Relaxed structures from a DFT study of TaI adsorbed on N-terminated ε-TaN(10-11)

They can include metastable forms and reference structures, such as a clean host or a free molecule. Learned potentials proposed many of the starting structures, and made any amorphous part.

A slab (IN48Ta49), relaxed in rev-vdW-DF2 with the first 56 atoms held:
98
Lattice="10.7408 0 0 0 10.4199 0 0 0 25" pbc="T T F"
N 3.712 1.023 6
N 9.083 3.628 6
N 3.712 6.233 6
N 9.083 8.838 6
Ta 5.541 0 6.553
Ta 0.17 2.605 6.553
Ta 5.541 5.21 6.553
Ta 0.17 7.815 6.553
Ta 2.224 0 6.961
N 7.594 0.559 6.961
Ta 7.594 2.605 6.961
N 2.224 3.164 6.961
Ta 2.224 5.21 6.961
N 7.594 5.769 6.961
Ta 7.594 7.815 6.961
N 2.224 8.374 6.961
Ta 9.648 0 7.369
Ta 4.277 2.605 7.369
Ta 9.648 5.21 7.369
Ta 4.277 7.815 7.369
N 0.735 1.023 7.922
N 6.106 3.628 7.922
N 0.735 6.233 7.922
N 6.106 8.838 7.922
N 5.292 1.023 8.447
N 10.662 3.628 8.447
N 5.292 6.233 8.447
N 10.662 8.838 8.447
Ta 7.12 0 9
Ta 1.75 2.605 9
Ta 7.12 5.21 9
Ta 1.75 7.815 9
Ta 3.803 0 9.408
N 9.174 0.559 9.408
Ta 9.174 2.605 9.408
N 3.803 3.164 9.408
Ta 3.803 5.21 9.408
N 9.174 5.769 9.408
Ta 9.174 7.815 9.408
N 3.803 8.374 9.408
Ta 0.486 0 9.816
Ta 5.857 2.605 9.816
Ta 0.486 5.21 9.816
Ta 5.857 7.815 9.816
N 2.315 1.023 10.369
N 7.685 3.628 10.369
N 2.315 6.233 10.369
N 7.685 8.838 10.369
N 6.872 1.023 10.894
N 1.501 3.628 10.894
N 6.872 6.233 10.894
N 1.501 8.838 10.894
Ta 8.7 0 11.447
Ta 3.33 2.605 11.447
Ta 8.7 5.21 11.447
Ta 3.33 7.815 11.447
Ta 0.03 2.579 11.849
N 5.388 8.38 11.831
N 0.011 0.541 11.862
N 5.386 3.164 11.858
Ta 5.396 5.205 11.865
N 0.013 5.764 11.854
Ta 0.011 7.807 11.857
Ta 5.386 10.415 11.851
Ta 2.063 0.003 12.268
Ta 7.446 2.605 12.268
Ta 2.066 5.206 12.272
Ta 7.441 7.803 12.261
N 3.896 1.023 12.807
N 9.292 3.611 12.787
N 3.892 6.236 12.791
N 9.261 8.837 12.799
N 8.411 0.996 13.345
N 8.442 6.182 13.339
N 3.023 8.825 13.337
N 3.054 3.618 13.354
Ta 4.978 2.647 13.937
Ta 10.366 5.183 13.925
Ta 4.906 7.867 13.87
Ta 10.349 10.39 13.941
N 6.97 8.396 14.248
Ta 6.851 0.025 14.282
N 1.626 0.576 14.323
Ta 1.511 2.588 14.269
N 7.03 3.191 14.332
Ta 6.914 5.2 14.296
N 1.642 5.78 14.338
Ta 1.488 7.791 14.282
Ta 3.728 0.038 14.608
Ta 9.101 2.634 14.595
Ta 3.753 5.282 14.597
Ta 9.059 7.759 14.668
N 5.376 1.026 15.145
N 0.018 3.564 15.159
N 10.736 8.749 15.16
N 5.399 6.297 15.331
Ta 6.586 7.684 16.133
I 6.765 8.257 18.732

A slab (IN48Ta49), relaxed in rev-vdW-DF2 with the first 56 atoms held:
98
Lattice="10.7408 0 0 0 10.4199 0 0 0 25" pbc="T T F"
N 3.712 1.023 6
N 9.083 3.628 6
N 3.712 6.233 6
N 9.083 8.838 6
Ta 5.541 0 6.553
Ta 0.17 2.605 6.553
Ta 5.541 5.21 6.553
Ta 0.17 7.815 6.553
Ta 2.224 0 6.961
N 7.594 0.559 6.961
Ta 7.594 2.605 6.961
N 2.224 3.164 6.961
Ta 2.224 5.21 6.961
N 7.594 5.769 6.961
Ta 7.594 7.815 6.961
N 2.224 8.374 6.961
Ta 9.648 0 7.369
Ta 4.277 2.605 7.369
Ta 9.648 5.21 7.369
Ta 4.277 7.815 7.369
N 0.735 1.023 7.922
N 6.106 3.628 7.922
N 0.735 6.233 7.922
N 6.106 8.838 7.922
N 5.292 1.023 8.447
N 10.662 3.628 8.447
N 5.292 6.233 8.447
N 10.662 8.838 8.447
Ta 7.12 0 9
Ta 1.75 2.605 9
Ta 7.12 5.21 9
Ta 1.75 7.815 9
Ta 3.803 0 9.408
N 9.174 0.559 9.408
Ta 9.174 2.605 9.408
N 3.803 3.164 9.408
Ta 3.803 5.21 9.408
N 9.174 5.769 9.408
Ta 9.174 7.815 9.408
N 3.803 8.374 9.408
Ta 0.486 0 9.816
Ta 5.857 2.605 9.816
Ta 0.486 5.21 9.816
Ta 5.857 7.815 9.816
N 2.315 1.023 10.369
N 7.685 3.628 10.369
N 2.315 6.233 10.369
N 7.685 8.838 10.369
N 6.872 1.023 10.894
N 1.501 3.628 10.894
N 6.872 6.233 10.894
N 1.501 8.838 10.894
Ta 8.7 0 11.447
Ta 3.33 2.605 11.447
Ta 8.7 5.21 11.447
Ta 3.33 7.815 11.447
Ta 0.03 2.578 11.849
N 5.388 8.38 11.831
N 0.011 0.541 11.862
N 5.386 3.164 11.859
Ta 5.396 5.205 11.865
N 0.013 5.764 11.854
Ta 0.011 7.807 11.857
Ta 5.386 10.415 11.851
Ta 2.063 0.003 12.268
Ta 7.447 2.605 12.268
Ta 2.066 5.206 12.272
Ta 7.441 7.803 12.261
N 3.896 1.023 12.807
N 9.292 3.611 12.787
N 3.892 6.236 12.791
N 9.261 8.837 12.799
N 8.41 0.995 13.345
N 8.442 6.181 13.339
N 3.023 8.825 13.337
N 3.054 3.618 13.354
Ta 4.979 2.648 13.937
Ta 10.367 5.183 13.924
Ta 4.906 7.867 13.87
Ta 10.349 10.391 13.941
N 6.97 8.395 14.247
Ta 6.851 0.023 14.283
N 1.626 0.576 14.323
Ta 1.512 2.588 14.269
N 7.031 3.192 14.332
Ta 6.913 5.201 14.296
N 1.642 5.781 14.337
Ta 1.487 7.791 14.282
Ta 3.729 0.038 14.608
Ta 9.102 2.634 14.595
Ta 3.754 5.282 14.596
Ta 9.058 7.759 14.667
N 5.376 1.026 15.145
N 0.018 3.564 15.159
N 10.736 8.749 15.16
N 5.398 6.298 15.331
Ta 6.587 7.682 16.134
I 6.789 8.197 18.743

A slab (IN48Ta49), relaxed in rev-vdW-DF2 with the first 56 atoms held:
98
Lattice="10.7408 0 0 0 10.4199 0 0 0 25" pbc="T T F"
N 3.712 1.023 6
N 9.083 3.628 6
N 3.712 6.233 6
N 9.083 8.838 6
Ta 5.541 0 6.553
Ta 0.17 2.605 6.553
Ta 5.541 5.21 6.553
Ta 0.17 7.815 6.553
Ta 2.224 0 6.961
N 7.594 0.559 6.961
Ta 7.594 2.605 6.961
N 2.224 3.164 6.961
Ta 2.224 5.21 6.961
N 7.594 5.769 6.961
Ta 7.594 7.815 6.961
N 2.224 8.374 6.961
Ta 9.648 0 7.369
Ta 4.277 2.605 7.369
Ta 9.648 5.21 7.369
Ta 4.277 7.815 7.369
N 0.735 1.023 7.922
N 6.106 3.628 7.922
N 0.735 6.233 7.922
N 6.106 8.838 7.922
N 5.292 1.023 8.447
N 10.662 3.628 8.447
N 5.292 6.233 8.447
N 10.662 8.838 8.447
Ta 7.12 0 9
Ta 1.75 2.605 9
Ta 7.12 5.21 9
Ta 1.75 7.815 9
Ta 3.803 0 9.408
N 9.174 0.559 9.408
Ta 9.174 2.605 9.408
N 3.803 3.164 9.408
Ta 3.803 5.21 9.408
N 9.174 5.769 9.408
Ta 9.174 7.815 9.408
N 3.803 8.374 9.408
Ta 0.486 0 9.816
Ta 5.857 2.605 9.816
Ta 0.486 5.21 9.816
Ta 5.857 7.815 9.816
N 2.315 1.023 10.369
N 7.685 3.628 10.369
N 2.315 6.233 10.369
N 7.685 8.838 10.369
N 6.872 1.023 10.894
N 1.501 3.628 10.894
N 6.872 6.233 10.894
N 1.501 8.838 10.894
Ta 8.7 0 11.447
Ta 3.33 2.605 11.447
Ta 8.7 5.21 11.447
Ta 3.33 7.815 11.447
N 0.019 5.772 11.836
N 0.015 0.562 11.859
Ta 0.023 2.604 11.864
N 5.38 3.156 11.852
Ta 5.382 5.199 11.854
Ta 0.017 7.807 11.854
N 5.38 8.357 11.859
Ta 5.399 10.395 11.85
Ta 2.073 -0.001 12.27
Ta 7.432 2.599 12.268
Ta 2.074 5.197 12.268
Ta 7.436 7.823 12.265
N 3.916 1.006 12.789
N 9.255 3.632 12.79
N 3.895 6.226 12.804
N 9.27 8.84 12.804
N 3.069 3.576 13.335
N 8.394 6.224 13.331
N 3.033 8.806 13.347
N 8.425 1.014 13.351
Ta 10.35 0.043 13.938
Ta 4.995 2.579 13.922
Ta 10.263 5.264 13.871
Ta 4.984 7.79 13.94
N 1.656 0.599 14.33
Ta 1.523 2.607 14.294
N 7.006 3.168 14.341
Ta 6.868 5.186 14.275
N 1.603 5.784 14.274
Ta 1.478 7.839 14.298
N 7.002 8.398 14.319
Ta 6.877 10.407 14.269
Ta 3.729 0.02 14.595
Ta 9.098 2.676 14.591
Ta 9.098 7.856 14.605
Ta 3.711 5.141 14.674
N 5.398 6.171 15.141
N 5.378 0.961 15.163
N 0.004 8.844 15.153
N 10.726 3.702 15.34
Ta 1.292 4.986 16.102
I 3.435 4.694 17.744
